Relaxed structures: I-42d CuGaS2(110) on Fm-3m Xe(110)

2 cells of CuGaS2(110) on 3 of Xe(110), with [1-10] along [1-1-2]; the film is strained by +1.3% and −0.1% in the plane and −0.6% along its normal. The learned potential PET-MAD placed the film on the substrate, for up to three pairs of terminations. DFT then relaxed up to 6 Å on each side of the interface, with the rest of the substrate held and the rest of the film rigid, and the same atoms of each slab alone.

The interface (24 Cu, 24 Ga, 48 S and 27 Xe atoms), relaxed in r2SCAN+rVV10:
123
Lattice="4.3282 6.1209 0 -8.6563 6.1209 0 0 0 56" pbc="T T F"
Xe -4.349 6.123 7.077
Xe -0.021 6.123 7.077
Xe 4.308 6.123 7.077
Xe -2.188 3.061 9.334
Xe 2.14 3.061 9.334
Xe -2.188 9.181 9.334
Xe -4.354 6.117 11.544
Xe -0.026 6.117 11.544
Xe 4.302 6.117 11.544
Xe -2.164 3.061 13.766
Xe 2.164 3.061 13.766
Xe -2.164 9.181 13.766
Xe 0 0 15.93
Xe -4.328 6.121 15.93
Xe 0 6.121 15.93
Xe -2.164 3.061 18.095
Xe 2.164 3.061 18.095
Xe -2.164 9.181 18.095
Xe -8.613 6.128 20.34
Xe -4.302 6.127 20.319
Xe 0.015 6.125 20.277
Xe -2.149 3.036 22.449
Xe -6.377 9.164 22.567
Xe -2.156 9.244 22.686
Xe 0.07 6.008 24.522
Xe -4.138 5.979 24.825
Xe -0.02 0.477 25.137
S -1.321 3.985 27.778
S -3.482 10.072 27.785
S -5.697 7.043 28.106
S 0.813 7.05 28.097
Ga -1.59 1.994 28.594
Cu -5.983 4.86 28.587
Cu 0.517 4.869 28.585
Ga -3.764 8.089 28.612
Cu -2.26 4.543 29.774
Cu -4.427 10.669 29.769
S -0.249 0.784 29.954
S -4.509 3.931 29.981
S 1.982 3.933 29.982
S -2.404 6.897 29.964
Ga -6.785 7.76 29.96
Ga -0.283 7.758 29.953
Cu -1.333 1.632 31.802
S -1.301 3.934 31.811
Ga -5.631 4.717 31.826
Ga 0.861 4.718 31.827
S -5.661 7.008 31.836
S 0.831 7.008 31.836
Cu -3.497 7.757 31.8
S -3.466 10.059 31.809
S -0.239 0.876 33.683
S -4.566 3.936 33.691
S 1.926 3.936 33.691
Ga -2.403 4.703 33.688
S -2.403 6.997 33.683
Cu -6.737 7.766 33.686
Cu -0.244 7.766 33.686
Ga -4.567 10.824 33.688
S -5.649 6.997 35.548
S 0.843 6.997 35.548
Ga -1.321 1.643 35.553
S -1.32 3.937 35.557
Cu -5.652 4.707 35.55
Cu 0.84 4.707 35.55
Ga -3.485 7.764 35.553
S -3.484 10.058 35.557
S -0.238 0.876 37.421
S -4.567 3.937 37.413
S 1.925 3.937 37.413
Cu -2.408 4.706 37.416
S -2.402 6.997 37.421
Ga -6.731 7.764 37.418
Ga -0.239 7.764 37.418
Cu -4.572 10.827 37.416
Cu -1.324 1.646 39.28
S -1.321 3.937 39.278
Ga -5.649 4.704 39.283
Ga 0.843 4.704 39.283
S -5.648 6.998 39.287
S 0.844 6.998 39.287
Cu -3.488 7.767 39.28
S -3.485 10.058 39.278
S -0.239 0.876 41.143
Ga -2.403 4.703 41.148
S -2.403 6.997 41.143
Cu -6.737 7.766 41.147
Cu -0.244 7.766 41.147
Ga -4.567 10.824 41.148
S -4.566 3.936 41.152
S 1.926 3.936 41.152
Ga -1.321 1.643 43.013
S -1.32 3.937 43.017
Cu -5.652 4.707 43.01
Cu 0.84 4.707 43.01
S -5.649 6.997 43.009
S 0.843 6.997 43.009
Ga -3.485 7.764 43.013
S -3.484 10.058 43.017
S -0.221 0.877 44.888
S -4.584 3.943 44.866
S 1.908 3.943 44.866
Cu -2.425 4.702 44.896
S -2.385 6.998 44.888
Ga -6.711 7.773 44.879
Ga -0.219 7.773 44.879
Cu -4.589 10.823 44.896
S -1.339 3.85 46.742
Ga -5.713 4.701 46.738
Ga 0.78 4.701 46.738
S -5.591 6.991 46.717
S 0.901 6.991 46.717
S -3.503 9.971 46.742
Cu -1.162 1.469 46.912
Cu -3.326 7.59 46.912
Ga -2.705 5.068 48.071
Cu -7.077 7.939 48.077
Cu -0.584 7.939 48.077
Ga -4.869 11.189 48.071
S -4.613 3.994 48.591
S 1.88 3.994 48.591
S -0.244 0.916 48.919
S -2.408 7.037 48.919

The strained slab of I-42d CuGaS2(110) alone (24 Cu, 24 Ga and 48 S atoms), relaxed in r2SCAN+rVV10:
96
Lattice="4.3282 6.1209 0 -8.6563 6.1209 0 0 0 34.56" pbc="T T F"
S -1.328 3.986 6.72
S -3.492 10.107 6.72
S -5.686 7.044 7.019
S 0.806 7.044 7.019
Ga -1.609 2 7.541
Cu -5.985 4.87 7.531
Cu 0.507 4.87 7.531
Ga -3.773 8.12 7.541
Cu -2.271 4.551 8.711
Cu -4.435 10.672 8.711
S -0.254 0.788 8.886
S -4.515 3.931 8.915
S 1.978 3.931 8.914
S -2.418 6.909 8.886
Ga -6.786 7.756 8.876
Ga -0.294 7.756 8.876
Cu -1.342 1.635 10.73
S -1.308 3.937 10.74
Cu -3.506 7.756 10.73
S -3.472 10.057 10.741
Ga -5.638 4.718 10.757
Ga 0.854 4.718 10.757
S -5.67 7.008 10.759
S 0.823 7.008 10.759
S -0.244 0.877 12.612
S -4.571 3.937 12.62
S 1.921 3.937 12.62
Ga -2.408 4.704 12.616
S -2.408 6.998 12.612
Cu -6.742 7.767 12.615
Cu -0.25 7.767 12.615
Ga -4.572 10.825 12.616
Ga -1.326 1.644 14.481
S -1.325 3.938 14.485
Cu -5.658 4.707 14.479
Cu 0.835 4.707 14.479
S -5.654 6.998 14.477
S 0.838 6.998 14.477
Ga -3.491 7.765 14.481
S -3.489 10.059 14.485
S -0.243 0.876 16.35
S -4.573 3.937 16.342
S 1.92 3.937 16.342
Cu -2.414 4.706 16.345
S -2.407 6.997 16.35
Ga -6.736 7.764 16.346
Ga -0.244 7.764 16.346
Cu -4.578 10.827 16.345
Cu -1.329 1.647 18.209
S -1.326 3.938 18.207
Ga -5.655 4.705 18.212
Ga 0.838 4.705 18.212
S -5.653 6.999 18.216
S 0.839 6.999 18.216
Cu -3.493 7.768 18.209
S -3.49 10.059 18.207
S -0.244 0.877 20.072
S -4.571 3.937 20.08
S 1.921 3.937 20.08
Ga -2.408 4.704 20.077
S -2.408 6.998 20.072
Cu -6.742 7.767 20.075
Cu -0.25 7.767 20.075
Ga -4.572 10.825 20.077
Ga -1.326 1.644 21.942
S -1.325 3.938 21.946
Cu -5.658 4.707 21.939
Cu 0.835 4.707 21.939
S -5.654 6.998 21.937
S 0.838 6.998 21.937
Ga -3.491 7.765 21.942
S -3.489 10.059 21.946
S -0.226 0.878 23.817
S -4.59 3.944 23.794
S 1.903 3.944 23.794
Cu -2.431 4.703 23.825
S -2.39 6.998 23.817
Ga -6.716 7.774 23.808
Ga -0.224 7.774 23.808
Cu -4.595 10.824 23.825
S -5.597 6.992 25.646
S 0.896 6.992 25.646
S -1.344 3.851 25.671
Ga -5.718 4.701 25.667
Ga 0.774 4.701 25.667
S -3.508 9.972 25.671
Cu -1.167 1.469 25.84
Cu -3.331 7.59 25.84
Ga -2.71 5.069 26.999
Cu -7.082 7.94 27.005
Cu -0.59 7.94 27.005
Ga -4.874 11.19 26.999
S -4.618 3.995 27.519
S 1.874 3.995 27.519
S -0.249 0.916 27.848
S -2.413 7.037 27.848
